Relaxed structures: Pd(111) on ScPO4(100) (zircon structure)

The metal film is strained to fit the substrate, and the learned potential PET-MAD placed it. DFT then relaxed the substrate's upper half and the film's two nearest planes, with the rest of the film rigid.

The substrate's slab alone (72 O, 18 P and 18 Sc atoms), relaxed in r2SCAN+rVV10:
108
Lattice="5.7897 0 0 0 19.6951 0 0 0 28.5767" pbc="T T F"
O 3.948 0.001 5.501
O 3.288 3.282 5.5
O 3.948 6.566 5.501
O 3.288 9.847 5.5
O 3.948 13.131 5.501
O 3.288 16.412 5.5
P 2.901 0 6.591
O 1.878 1.169 6.576
O 5.36 2.115 6.573
P 4.336 3.283 6.59
O 5.359 4.452 6.573
O 1.876 5.397 6.571
P 2.901 6.565 6.591
O 1.878 7.734 6.576
O 5.36 8.68 6.573
P 4.336 9.848 6.59
O 5.359 11.017 6.573
O 1.876 11.962 6.571
P 2.901 13.13 6.591
O 1.878 14.299 6.576
O 5.36 15.245 6.573
P 4.336 16.413 6.59
O 5.359 17.582 6.573
O 1.876 18.527 6.571
Sc 5.697 0 6.744
Sc 1.54 3.284 6.745
Sc 5.697 6.565 6.744
Sc 1.54 9.849 6.745
Sc 5.697 13.13 6.744
Sc 1.54 16.414 6.745
O 3.805 -0.002 7.872
O 3.431 3.284 7.872
O 3.805 6.563 7.872
O 3.431 9.849 7.872
O 3.805 13.128 7.872
O 3.431 16.414 7.872
O 0.467 -0.001 8.785
O 0.98 3.283 8.785
O 0.467 6.564 8.785
O 0.98 9.848 8.785
O 0.467 13.129 8.785
O 0.98 16.413 8.785
P 1.447 0 9.971
Sc 4.342 0 9.971
O 2.422 1.187 9.971
O 4.815 2.095 9.971
P 0 3.283 9.971
Sc 2.895 3.283 9.971
O 4.815 4.47 9.971
O 2.422 5.378 9.971
P 1.447 6.565 9.971
Sc 4.342 6.565 9.971
O 2.422 7.752 9.971
O 4.815 8.66 9.971
P 0 9.848 9.971
Sc 2.895 9.848 9.971
O 4.815 11.035 9.971
O 2.422 11.943 9.971
P 1.447 13.13 9.971
Sc 4.342 13.13 9.971
O 2.422 14.318 9.971
O 4.815 15.225 9.971
P 0 16.413 9.971
Sc 2.895 16.413 9.971
O 4.815 17.6 9.971
O 2.422 18.508 9.971
O 0.466 0 11.158
O 0.981 3.283 11.157
O 0.466 6.565 11.158
O 0.981 9.848 11.157
O 0.466 13.13 11.158
O 0.981 16.413 11.157
O 3.432 3.284 12.069
O 3.805 6.562 12.068
O 3.432 9.849 12.069
O 3.805 13.127 12.068
O 3.432 16.414 12.069
O 3.805 19.692 12.068
Sc 5.698 -0.001 13.2
Sc 1.543 3.283 13.199
Sc 5.698 6.564 13.2
Sc 1.543 9.848 13.199
Sc 5.698 13.129 13.2
Sc 1.543 16.413 13.199
P 2.901 -0.001 13.35
O 1.88 1.169 13.364
O 5.36 2.113 13.367
P 4.337 3.282 13.351
O 5.36 4.45 13.369
O 1.876 5.397 13.369
P 2.901 6.564 13.35
O 1.88 7.734 13.364
O 5.36 8.678 13.367
P 4.337 9.847 13.351
O 5.36 11.016 13.369
O 1.876 11.962 13.369
P 2.901 13.129 13.35
O 1.88 14.299 13.364
O 5.36 15.243 13.367
P 4.337 16.412 13.351
O 5.36 17.581 13.369
O 1.876 18.527 13.369
O 3.949 -0.001 14.44
O 3.29 3.28 14.441
O 3.949 6.564 14.44
O 3.29 9.845 14.441
O 3.949 13.129 14.44
O 3.29 16.41 14.441

The strained film alone (64 Pd atoms), relaxed in r2SCAN+rVV10:
64
Lattice="5.7897 0 0 0 19.6951 0 0 0 28.5767" pbc="T T F"
Pd 0.161 0.883 16.895
Pd 3.056 0.883 16.895
Pd 1.608 3.345 16.895
Pd 4.503 3.345 16.895
Pd 0.161 5.807 16.895
Pd 3.056 5.807 16.895
Pd 1.608 8.269 16.895
Pd 4.503 8.269 16.895
Pd 0.161 10.731 16.895
Pd 3.056 10.731 16.895
Pd 1.608 13.193 16.895
Pd 4.503 13.193 16.895
Pd 0.161 15.655 16.895
Pd 3.056 15.655 16.895
Pd 1.608 18.116 16.895
Pd 4.503 18.116 16.895
Pd 1.609 1.662 19.049
Pd 4.504 1.662 19.049
Pd 0.162 4.124 19.049
Pd 3.057 4.124 19.049
Pd 1.609 6.586 19.049
Pd 4.504 6.586 19.049
Pd 0.162 9.048 19.049
Pd 3.057 9.048 19.049
Pd 1.609 11.51 19.049
Pd 4.504 11.51 19.049
Pd 0.162 13.972 19.049
Pd 3.057 13.972 19.049
Pd 1.609 16.434 19.049
Pd 4.504 16.434 19.049
Pd 0.162 18.896 19.049
Pd 3.057 18.896 19.049
Pd 0.164 2.448 21.165
Pd 3.059 2.448 21.165
Pd 1.611 4.91 21.165
Pd 4.506 4.91 21.165
Pd 0.164 7.372 21.165
Pd 3.059 7.372 21.165
Pd 1.611 9.833 21.165
Pd 4.506 9.833 21.165
Pd 0.164 12.295 21.165
Pd 3.059 12.295 21.165
Pd 1.611 14.757 21.165
Pd 4.506 14.757 21.165
Pd 0.164 17.219 21.165
Pd 3.059 17.219 21.165
Pd 1.611 19.681 21.165
Pd 4.506 19.681 21.165
Pd 0.164 0.806 23.412
Pd 3.059 0.806 23.412
Pd 1.611 3.268 23.412
Pd 4.506 3.268 23.412
Pd 0.164 5.73 23.412
Pd 3.059 5.73 23.412
Pd 1.611 8.192 23.412
Pd 4.506 8.192 23.412
Pd 0.164 10.654 23.412
Pd 3.059 10.654 23.412
Pd 1.611 13.116 23.412
Pd 4.506 13.116 23.412
Pd 0.164 15.578 23.412
Pd 3.059 15.578 23.412
Pd 1.611 18.04 23.412
Pd 4.506 18.04 23.412
